Relaxed structures: I4/mmm In(101) on R-3m Pt2Te3(0001)

13 cells of In(101) on 9 of Pt2Te3(0001), with [2-1-2] along [1-210]; the film is strained by +1.0% and +0.4% in the plane and −1.0% along its normal. The learned potential PET-MAD placed the film on the substrate, for up to three pairs of terminations. DFT then relaxed up to 6 Å on each side of the interface, with the rest of the substrate held and the rest of the film rigid, and the same atoms of each slab alone.

The interface (In65Pt36Te54), relaxed in r2SCAN+rVV10:
155
Lattice="12.041 0 0 -6.0205 10.4278 0 0 0 43.2" pbc="T T F"
Te -0.01 2.313 7.517
Te 4.003 2.313 7.517
Te 8.017 2.313 7.517
Te -2.017 5.789 7.517
Te 1.996 5.789 7.517
Te 6.01 5.789 7.517
Te -4.024 9.265 7.517
Te -0.01 9.265 7.517
Te 4.003 9.265 7.517
Pt 1.997 1.153 8.913
Pt 6.011 1.153 8.913
Pt 10.024 1.153 8.913
Pt -0.01 4.629 8.913
Pt 4.004 4.629 8.913
Pt 8.017 4.629 8.913
Pt -2.017 8.105 8.913
Pt 1.997 8.105 8.913
Pt 6.011 8.105 8.913
Te 1.996 3.472 10.288
Te 6.01 3.472 10.288
Te 10.023 3.472 10.288
Te -0.011 6.948 10.288
Te 4.003 6.948 10.288
Te 8.016 6.948 10.288
Te -2.018 10.424 10.288
Te 1.996 10.424 10.288
Te 6.009 10.424 10.288
Te 0 2.317 12.985
Te 4.014 2.317 12.985
Te 8.027 2.317 12.985
Te -2.007 5.793 12.985
Te 2.007 5.793 12.985
Te 6.02 5.793 12.985
Te -4.014 9.269 12.985
Te 0 9.269 12.985
Te 4.014 9.269 12.985
Pt 2.007 1.159 14.19
Pt 6.02 1.159 14.19
Pt 10.034 1.159 14.19
Pt 0 4.635 14.19
Pt 4.014 4.635 14.19
Pt 8.027 4.635 14.19
Pt -2.007 8.111 14.19
Pt 2.007 8.111 14.19
Pt 6.02 8.111 14.19
Pt 0 0 15.658
Pt 4.014 0 15.658
Pt 8.027 0 15.658
Pt -2.007 3.476 15.658
Pt 2.007 3.476 15.658
Pt 6.021 3.476 15.658
Pt -4.014 6.952 15.658
Pt 0 6.952 15.658
Pt 4.014 6.952 15.658
Te 0 2.317 16.863
Te 4.014 2.317 16.863
Te 8.027 2.317 16.863
Te -2.007 5.793 16.863
Te 2.007 5.793 16.863
Te 6.02 5.793 16.863
Te -4.014 9.269 16.863
Te 0 9.269 16.863
Te 4.014 9.269 16.863
Te -1.995 8.097 19.443
Te 6.042 1.148 19.453
Te 10.059 1.137 19.473
Te 2.028 1.162 19.464
Te 0.002 4.617 19.462
Te 4.032 4.631 19.477
Te 8.034 4.609 19.479
Te 2.034 8.092 19.451
Te 6.05 8.098 19.477
Pt 2.012 3.475 20.842
Pt -3.994 6.934 20.844
Pt 0.013 6.939 20.823
Pt 4.036 6.951 20.849
Pt -1.996 10.42 20.827
Pt 2.027 10.416 20.837
Pt 6.027 3.461 20.851
Pt 10.046 3.453 20.851
Pt -5.995 10.423 20.85
Te 4.027 2.301 22.236
Te -1.992 5.795 22.223
Te 2.013 5.788 22.229
Te -3.997 9.259 22.227
Te 0.011 9.255 22.174
Te 4.02 9.262 22.244
Te 0.016 2.313 22.253
Te 8.034 2.309 22.25
Te 6.026 5.787 22.279
In 1.866 2.702 25.142
In 7.507 4.311 25.063
In 4.183 4.998 25.066
In 6.497 7.609 25.061
In 11.602 0.301 25.153
In 8.427 0.952 25.193
In 5.291 1.846 25.16
In -1.415 3.494 25.168
In 0.828 5.835 25.184
In -2.344 6.85 25.172
In 3.206 8.143 25.159
In 0.064 9.051 25.227
In -3.132 10.055 25.175
In 0.069 2.254 27.829
In 8.838 3.03 27.814
In 5.639 3.862 27.817
In 2.376 4.66 27.845
In 7.91 6.267 27.816
In 4.746 7.029 27.823
In -4.955 9.468 27.837
In 6.612 0.614 27.905
In 3.362 1.484 27.869
In -0.93 5.472 27.855
In 1.491 7.821 27.914
In -1.754 8.683 27.914
In 3.851 10.207 27.856
In 4.862 0.02 30.457
In 1.62 0.822 30.457
In 10.419 1.624 30.457
In 7.177 2.426 30.457
In 3.935 3.228 30.457
In 0.693 4.03 30.457
In -2.548 4.833 30.457
In 6.251 5.635 30.457
In 3.009 6.437 30.457
In -0.233 7.239 30.457
In -3.475 8.041 30.457
In 5.325 8.843 30.457
In 2.083 9.645 30.457
In 11.836 0.291 33.055
In 8.594 1.093 33.055
In 5.352 1.895 33.055
In 2.11 2.698 33.055
In -1.132 3.5 33.055
In 7.668 4.302 33.055
In 4.426 5.104 33.055
In 1.184 5.906 33.055
In -2.058 6.708 33.055
In 6.741 7.511 33.055
In 3.499 8.313 33.055
In 0.258 9.115 33.055
In -2.984 9.917 33.055
In 6.753 0.568 35.745
In 3.511 1.37 35.745
In 0.269 2.172 35.745
In 9.068 2.974 35.745
In 5.827 3.776 35.745
In 2.585 4.578 35.745
In -0.657 5.38 35.745
In 8.142 6.183 35.745
In 4.9 6.985 35.745
In 1.659 7.787 35.745
In -1.583 8.589 35.745
In -4.825 9.391 35.745
In 3.974 10.193 35.745

The strained slab of I4/mmm In(101) alone (In65), relaxed in r2SCAN+rVV10:
65
Lattice="12.041 0 0 -6.0205 10.4278 0 0 0 24" pbc="T T F"
In 11.627 0.316 6.745
In 8.387 1.112 6.743
In 5.142 1.912 6.744
In 1.9 2.717 6.745
In -1.34 3.526 6.745
In 7.459 4.32 6.742
In 4.219 5.121 6.743
In 0.979 5.927 6.744
In -2.267 6.73 6.744
In 6.532 7.531 6.743
In 3.294 8.331 6.742
In 0.051 9.134 6.746
In -3.194 9.936 6.747
In 6.539 0.632 9.416
In 3.296 1.435 9.417
In 0.055 2.235 9.416
In 8.858 3.039 9.415
In 5.617 3.84 9.415
In 2.375 4.641 9.416
In -0.865 5.446 9.416
In 7.934 6.247 9.415
In 4.691 7.047 9.415
In 1.45 7.85 9.416
In -1.795 8.654 9.417
In -5.04 9.455 9.416
In 3.758 10.256 9.415
In 4.722 0.063 11.989
In 1.48 0.866 11.989
In 10.279 1.668 11.989
In 7.037 2.47 11.989
In 3.796 3.272 11.989
In 0.554 4.074 11.989
In -2.688 4.876 11.989
In 6.111 5.678 11.989
In 2.869 6.481 11.989
In -0.372 7.283 11.989
In -3.614 8.085 11.989
In 5.185 8.887 11.989
In 1.943 9.689 11.989
In 11.696 0.335 14.588
In 8.454 1.137 14.588
In 5.212 1.939 14.588
In 1.971 2.741 14.588
In -1.271 3.543 14.588
In 7.528 4.346 14.588
In 4.286 5.148 14.588
In 1.044 5.95 14.588
In -2.197 6.752 14.588
In 6.602 7.554 14.588
In 3.36 8.356 14.588
In 0.118 9.159 14.588
In -3.124 9.961 14.588
In 6.613 0.611 17.277
In 3.372 1.413 17.277
In 0.13 2.216 17.277
In 8.929 3.018 17.277
In 5.687 3.82 17.277
In 2.445 4.622 17.277
In -0.797 5.424 17.277
In 8.003 6.226 17.277
In 4.761 7.028 17.277
In 1.519 7.83 17.277
In -1.723 8.633 17.277
In -4.965 9.435 17.277
In 3.835 10.237 17.277
